Relaxed surfaces of RbW2O4F5 (P2/c)

Miller indices refer to the conventional cell with roughly a = 7.6 Å, b = 6.5 Å, c = 14.6 Å, beta = 106.0°. A slab's termination, or an adsorbate's site, needn't be the most stable one. Unless it was free, the lattice is the bulk crystal's, which may come from another functional.

A (001) slab (20 F, 16 O, 4 Rb and 8 W atoms), relaxed in r2SCAN+rVV10:
48
Lattice="6.5856 0 0 0 7.5553 0 0 0 30.4796" pbc="T T F"
O 1.811 2.876 8.057
O 1.811 6.654 8.057
F 6.225 2.788 9.736
W 1.53 2.927 9.713
F 6.225 6.565 9.736
W 1.53 6.705 9.713
O 1.478 0.956 10.014
O 1.478 4.733 10.014
F 3.305 2.784 10.365
F 3.305 6.562 10.365
Rb 5.215 0.953 11.905
F 1.026 2.833 11.86
Rb 5.215 4.731 11.905
F 1.026 6.611 11.86
F 3.389 2.878 13.08
F 3.389 6.655 13.08
O 1.618 0.925 13.635
O 1.618 4.703 13.635
W 1.696 2.716 13.905
W 1.696 6.494 13.905
F 6.407 2.875 14.076
F 6.407 6.652 14.076
O 4.455 0.985 14.939
O 4.455 4.763 14.939
O 2.131 2.793 15.541
O 2.131 6.57 15.541
F 0.178 0.903 16.403
F 0.178 4.681 16.403
W 4.89 1.061 16.575
W 4.89 4.839 16.575
O 4.968 2.852 16.845
O 4.968 6.63 16.845
F 3.197 0.9 17.399
F 3.197 4.678 17.399
F 5.56 0.944 18.62
Rb 1.37 2.824 18.574
F 5.56 4.722 18.62
Rb 1.37 6.602 18.574
F 3.281 0.993 20.115
F 3.281 4.771 20.115
O 5.108 2.822 20.466
O 5.108 6.6 20.466
F 0.361 0.99 20.744
F 0.361 4.767 20.744
W 5.055 0.85 20.766
W 5.055 4.628 20.766
O 4.774 0.901 22.423
O 4.774 4.679 22.423

A (001) slab (40 F, 32 O, 8 Rb and 16 W atoms), relaxed in r2SCAN+rVV10 with the first 52 atoms held:
96
Lattice="6.5856 0 0 0 7.5553 0 0 0 44.7034" pbc="T T F"
O 4.512 0.989 15.062
O 4.511 4.767 15.062
O 2.074 2.788 15.418
O 2.074 6.566 15.418
F 0.156 0.89 16.618
F 0.156 4.667 16.618
W 4.87 1.062 16.7
W 4.87 4.839 16.7
O 4.936 2.843 16.975
O 4.935 6.621 16.974
F 3.147 0.888 17.442
F 3.147 4.666 17.442
F 5.449 0.941 18.796
Rb 1.34 2.83 18.796
F 5.449 4.719 18.796
Rb 1.34 6.608 18.796
F 3.147 0.995 20.15
F 3.147 4.772 20.15
O 4.936 2.818 20.617
O 4.935 6.595 20.617
W 4.87 0.821 20.892
W 4.87 4.599 20.892
F 0.156 0.993 20.973
F 0.156 4.771 20.973
O 2.074 2.872 22.174
O 2.074 6.65 22.174
O 4.511 0.894 22.53
O 4.512 4.671 22.53
F 6.43 2.773 23.73
F 6.43 6.55 23.73
W 1.716 2.945 23.812
W 1.716 6.722 23.812
O 1.65 0.948 24.086
O 1.65 4.726 24.086
F 3.438 2.771 24.554
F 3.438 6.549 24.554
Rb 5.246 0.936 25.908
F 1.137 2.825 25.908
Rb 5.246 4.713 25.908
F 1.137 6.602 25.908
F 3.438 2.878 27.262
F 3.438 6.655 27.262
O 1.65 0.923 27.729
O 1.65 4.701 27.729
W 1.716 2.704 28.004
W 1.716 6.482 28.004
F 6.43 2.876 28.085
F 6.43 6.654 28.085
O 4.511 0.978 29.286
O 4.512 4.756 29.286
O 2.074 2.777 29.642
O 2.074 6.555 29.641
O 1.81 2.875 7.938
O 1.81 6.653 7.938
F 6.213 2.788 9.608
W 1.517 2.926 9.592
F 6.213 6.565 9.608
W 1.517 6.704 9.592
O 1.465 0.955 9.891
O 1.465 4.733 9.892
F 3.287 2.785 10.26
F 3.287 6.563 10.26
F 1.005 2.833 11.736
F 1.005 6.611 11.736
Rb 5.195 0.953 11.813
Rb 5.195 4.731 11.813
F 3.379 2.874 12.998
F 3.379 6.652 12.998
O 1.591 0.924 13.508
O 1.591 4.701 13.508
W 1.66 2.719 13.782
W 1.66 6.496 13.782
F 6.369 2.874 13.951
F 6.369 6.652 13.951
F 0.216 0.892 30.753
F 0.216 4.67 30.753
W 4.926 1.047 30.921
W 4.926 4.825 30.921
O 4.995 2.842 31.195
O 4.995 6.62 31.195
F 3.207 0.892 31.705
F 3.207 4.669 31.705
Rb 1.39 2.813 32.89
Rb 1.39 6.59 32.89
F 5.581 0.933 32.968
F 5.581 4.71 32.967
F 3.298 0.981 34.443
F 3.298 4.759 34.443
O 5.12 2.811 34.812
O 5.12 6.588 34.812
W 5.068 0.84 35.111
F 0.373 0.978 35.095
W 5.068 4.617 35.111
F 0.373 4.756 35.095
O 4.776 0.891 36.765
O 4.776 4.669 36.765
